Relaxed surfaces of DyK5O4 (Pmmn)

Miller indices refer to the conventional cell with roughly a = 8.5 Å, b = 8.3 Å, c = 6.3 Å. A slab's termination, or an adsorbate's site, needn't be the most stable one. Unless it was free, the lattice is the bulk crystal's, which may come from another functional.

A (101) slab (6 Dy, 30 K and 24 O atoms), relaxed in r2SCAN:
60
Lattice="8.2885 0 0 0 10.6241 0 0 0 30.0518" pbc="T T F"
K 0.165 5.521 8.043
K 3.979 5.521 8.043
O 2.072 7.067 8.001
K 0.084 0.795 8.396
K 4.06 0.795 8.396
O 4.36 3.32 9.308
O 8.073 3.32 9.308
Dy 2.072 8.221 9.772
O 2.072 10.448 9.759
K 6.216 8.39 9.916
O 6.216 0.525 9.985
Dy 6.216 2.7 10.192
K 2.072 2.595 10.396
O 0.248 7.689 10.809
O 3.897 7.689 10.809
K 0.119 5.086 11.442
K 4.025 5.086 11.442
K 4.17 10.312 11.584
K 8.263 10.312 11.584
O 6.216 3.523 12.183
O 2.072 3.854 12.852
K 0.134 7.688 13.446
K 4.01 7.688 13.446
K 4.256 2.346 13.52
K 8.177 2.346 13.52
O 4.377 10.367 14.269
O 8.056 10.367 14.269
K 6.216 4.758 14.67
Dy 2.072 4.626 14.876
O 2.072 6.782 15.025
O 6.216 7.536 15.027
Dy 6.216 9.692 15.175
K 2.072 9.559 15.382
O 0.233 3.95 15.783
O 3.912 3.95 15.783
K 0.112 1.348 16.532
K 4.033 1.348 16.532
K 4.278 6.63 16.606
K 8.155 6.63 16.606
O 6.216 10.464 17.2
O 2.072 0.171 17.869
K 0.026 4.006 18.468
K 4.119 4.006 18.468
K 4.263 9.231 18.61
K 8.169 9.231 18.61
O 4.392 6.629 19.243
O 8.041 6.629 19.243
K 6.216 1.098 19.656
Dy 2.072 0.994 19.859
O 2.072 3.169 20.067
K 2.072 5.928 20.136
O 6.216 3.869 20.293
Dy 6.216 6.097 20.28
O 0.216 0.374 20.743
O 3.929 0.374 20.743
K 4.228 2.899 21.656
K 8.204 2.899 21.656
K 4.309 8.797 22.009
K 8.124 8.797 22.009
O 6.216 7.251 22.051

A (011) slab (6 Dy, 30 K and 24 O atoms), relaxed in r2SCAN:
60
Lattice="8.5807 0 0 0 10.3895 0 0 0 29.8982" pbc="T T F"
K 6.436 4.569 7.964
O 6.436 2.055 8.387
K 0.325 2.537 8.606
K 3.966 2.537 8.606
K 4.564 7.734 8.659
K 8.307 7.734 8.659
O 0.243 5.125 8.989
O 4.047 5.125 8.989
O 2.145 7.894 9.748
Dy 2.145 5.75 9.838
Dy 6.436 0.863 10.144
O 6.436 9.063 10.101
O 4.594 1.503 11.087
O 8.277 1.503 11.087
K 0.515 9.333 11.255
K 3.775 9.333 11.255
K 4.816 4.172 11.38
K 8.055 4.172 11.38
O 2.145 4.951 11.836
K 2.145 2.318 12.132
K 6.436 8.015 12.675
O 6.436 5.419 13.137
K 0.524 6.195 13.606
K 3.766 6.195 13.606
K 4.804 1.05 13.705
K 8.067 1.05 13.705
O 0.305 8.844 13.839
O 3.986 8.844 13.839
O 2.145 1.285 14.601
Dy 2.145 9.528 14.761
Dy 6.436 4.638 15.137
O 6.436 2.492 15.298
O 4.595 5.322 16.059
O 8.276 5.322 16.059
K 0.514 2.727 16.193
K 3.776 2.727 16.193
K 4.815 7.972 16.292
K 8.056 7.972 16.292
O 2.145 8.747 16.761
K 2.145 6.151 17.224
K 6.436 1.459 17.766
O 6.436 9.216 18.063
K 0.526 9.995 18.518
K 3.765 9.995 18.518
K 4.805 4.834 18.644
K 8.066 4.834 18.644
O 0.303 2.274 18.811
O 3.987 2.274 18.811
Dy 2.145 2.914 19.754
O 2.145 5.104 19.797
Dy 6.436 8.417 20.06
O 6.436 6.273 20.15
O 4.534 9.042 20.909
O 8.337 9.042 20.909
K 0.274 6.432 21.239
K 4.016 6.432 21.239
K 4.615 1.24 21.292
K 8.256 1.24 21.292
O 2.145 1.722 21.511
K 2.145 9.597 21.934

A (100) slab (4 Dy, 20 K and 16 O atoms), relaxed in r2SCAN:
40
Lattice="6.2644 0 0 0 8.2885 0 0 0 32.0747" pbc="T T F"
K 2.233 4.457 7.956
K 2.233 7.976 7.956
O 0.628 6.216 8.469
K 5.14 2.072 9.697
O 3.981 4.396 9.714
O 3.981 8.036 9.714
Dy 5.177 6.216 9.761
K 1.679 4.376 11.236
K 1.679 8.057 11.236
O 6.029 6.216 11.722
O 0.319 2.072 11.931
K 4.703 0.149 12.353
K 4.703 3.995 12.353
Dy 1.384 2.072 13.824
O 2.516 0.246 13.91
O 2.516 3.899 13.91
K 1.189 6.216 13.997
K 4.653 0.049 15.539
K 4.653 4.096 15.539
O 0.128 2.072 15.587
K 1.611 4.193 16.536
O 6.137 6.216 16.488
K 1.611 8.24 16.536
K 5.075 2.072 18.078
O 3.748 4.39 18.164
O 3.748 8.043 18.164
Dy 4.881 6.216 18.25
K 1.562 4.293 19.721
K 1.562 8.14 19.721
O 5.945 6.216 20.144
O 0.235 2.072 20.352
K 4.586 0.232 20.839
K 4.586 3.912 20.839
Dy 1.088 2.072 22.314
O 2.284 0.252 22.361
O 2.284 3.892 22.361
K 1.124 6.216 22.378
O 5.636 2.072 23.606
K 4.031 0.313 24.118
K 4.031 3.831 24.118

A (101) slab (8 Dy, 40 K and 32 O atoms), relaxed in r2SCAN with the first 30 atoms held:
80
Lattice="8.2885 0 0 0 10.6241 0 0 0 35.1114" pbc="T T F"
O 4.393 10.361 14.278
O 8.04 10.361 14.278
K 6.216 4.745 14.695
Dy 2.072 4.629 14.853
O 2.072 6.786 14.988
O 6.216 7.532 15.064
Dy 6.216 9.689 15.199
K 2.072 9.573 15.357
O 0.249 3.957 15.774
O 3.895 3.957 15.774
K 0.111 1.368 16.552
K 4.034 1.368 16.552
K 4.255 6.62 16.635
K 8.178 6.62 16.635
O 6.216 10.474 17.212
O 2.072 0.15 17.899
K 0.111 4.004 18.476
K 4.034 4.004 18.476
K 4.255 9.256 18.559
K 8.178 9.256 18.559
O 4.393 6.667 19.337
O 8.04 6.667 19.337
K 6.216 1.051 19.754
Dy 2.072 0.935 19.913
O 2.072 3.093 20.048
O 6.216 3.838 20.123
Dy 6.216 5.995 20.258
K 2.072 5.879 20.417
O 0.249 0.263 20.834
O 3.895 0.263 20.834
O 2.072 7.062 8.009
K 0.159 5.523 8.055
K 3.985 5.523 8.055
K 0.085 0.794 8.4
K 4.06 0.794 8.4
O 4.363 3.316 9.315
O 8.07 3.316 9.315
Dy 2.072 8.217 9.779
O 2.072 10.444 9.768
K 6.216 8.387 9.903
O 6.216 0.518 9.995
Dy 6.216 2.695 10.202
K 2.072 2.59 10.394
O 0.242 7.684 10.808
O 3.902 7.684 10.808
K 0.118 5.081 11.447
K 4.026 5.081 11.447
K 4.174 10.305 11.588
K 8.258 10.305 11.588
O 6.216 3.522 12.192
O 2.072 3.83 12.837
K 0.112 7.681 13.449
K 4.033 7.681 13.449
K 4.258 2.336 13.522
K 8.175 2.336 13.522
K 0.114 8.288 21.589
K 4.031 8.288 21.589
K 4.256 2.943 21.662
K 8.177 2.943 21.662
O 6.216 6.794 22.274
O 2.072 7.102 22.92
K 0.03 0.319 23.523
K 4.114 0.319 23.523
K 4.262 5.544 23.665
K 8.171 5.544 23.665
O 4.386 2.94 24.303
O 8.046 2.94 24.303
K 6.216 8.034 24.717
Dy 2.072 7.929 24.909
O 2.072 10.106 25.116
K 2.072 2.237 25.208
O 6.216 0.18 25.344
Dy 6.216 2.407 25.333
O 0.219 7.308 25.797
O 3.925 7.308 25.797
K 4.229 9.83 26.711
K 8.204 9.83 26.711
O 6.216 3.562 27.102
K 4.304 5.101 27.057
K 8.129 5.101 27.057

A (011) slab (10 Dy, 50 K and 40 O atoms), relaxed in r2SCAN with the first 40 atoms held:
100
Lattice="8.5807 0 0 0 10.3895 0 0 0 39.8934" pbc="T T F"
Dy 6.436 4.615 15.12
O 6.436 2.473 15.31
O 4.614 5.316 16.048
O 8.257 5.316 16.048
K 0.513 2.714 16.224
K 3.777 2.714 16.224
K 4.804 7.97 16.306
K 8.067 7.97 16.306
O 2.145 8.785 16.787
K 2.145 6.127 17.121
K 6.436 1.427 17.775
O 6.436 9.159 18.108
K 0.513 9.974 18.59
K 3.777 9.974 18.59
K 4.804 4.841 18.671
K 8.067 4.841 18.671
O 0.323 2.238 18.848
O 3.967 2.238 18.848
O 2.145 5.081 19.586
Dy 2.145 2.939 19.776
Dy 6.436 8.392 20.117
O 6.436 6.25 20.307
O 4.614 9.093 21.045
O 8.257 9.093 21.045
K 0.513 6.491 21.222
K 3.777 6.491 21.222
K 4.804 1.358 21.304
K 8.067 1.358 21.304
O 2.145 2.172 21.785
K 2.145 9.904 22.118
K 6.436 5.204 22.773
O 6.436 2.547 23.106
K 0.513 3.361 23.587
K 3.777 3.361 23.587
K 4.804 8.618 23.669
K 8.067 8.618 23.669
O 0.323 6.015 23.846
O 3.967 6.015 23.846
O 2.145 8.859 24.584
Dy 2.145 6.717 24.774
K 6.436 4.556 7.957
O 6.436 2.041 8.385
K 0.324 2.525 8.599
K 3.966 2.525 8.599
K 4.566 7.727 8.663
K 8.305 7.727 8.663
O 0.245 5.114 8.978
O 4.046 5.114 8.978
Dy 2.145 5.74 9.83
O 2.145 7.885 9.751
Dy 6.436 0.852 10.144
O 6.436 9.051 10.108
O 4.593 1.492 11.085
O 8.278 1.492 11.085
K 0.516 9.323 11.263
K 3.774 9.323 11.263
K 4.816 4.16 11.367
K 8.055 4.16 11.367
O 2.145 4.945 11.829
K 2.145 2.315 12.133
K 6.436 8.012 12.688
O 6.436 5.403 13.117
K 0.515 6.192 13.589
K 3.776 6.192 13.589
K 4.8 1.054 13.707
K 8.071 1.054 13.707
O 0.308 8.843 13.855
O 3.982 8.843 13.855
O 2.145 1.294 14.604
Dy 2.145 9.54 14.779
Dy 6.436 1.791 25.115
O 6.436 10.038 25.29
O 4.599 2.488 26.038
O 8.272 2.488 26.038
K 0.509 10.278 26.186
K 3.781 10.278 26.186
K 4.805 5.139 26.304
K 8.066 5.139 26.304
O 2.145 5.928 26.777
K 2.145 3.32 27.205
K 6.436 9.016 27.761
O 6.436 6.386 28.064
K 0.526 7.171 28.527
K 3.765 7.171 28.527
K 4.806 2.008 28.63
K 8.065 2.008 28.63
O 0.303 9.84 28.808
O 3.988 9.84 28.808
Dy 2.145 0.09 29.749
O 2.145 2.28 29.786
O 6.436 3.447 30.142
Dy 6.436 5.591 30.064
O 4.535 6.217 30.915
O 8.336 6.217 30.915
K 0.276 3.605 31.23
K 4.015 3.605 31.23
K 4.615 8.807 31.294
K 8.256 8.807 31.294
O 2.145 9.29 31.509
K 2.145 6.775 31.937
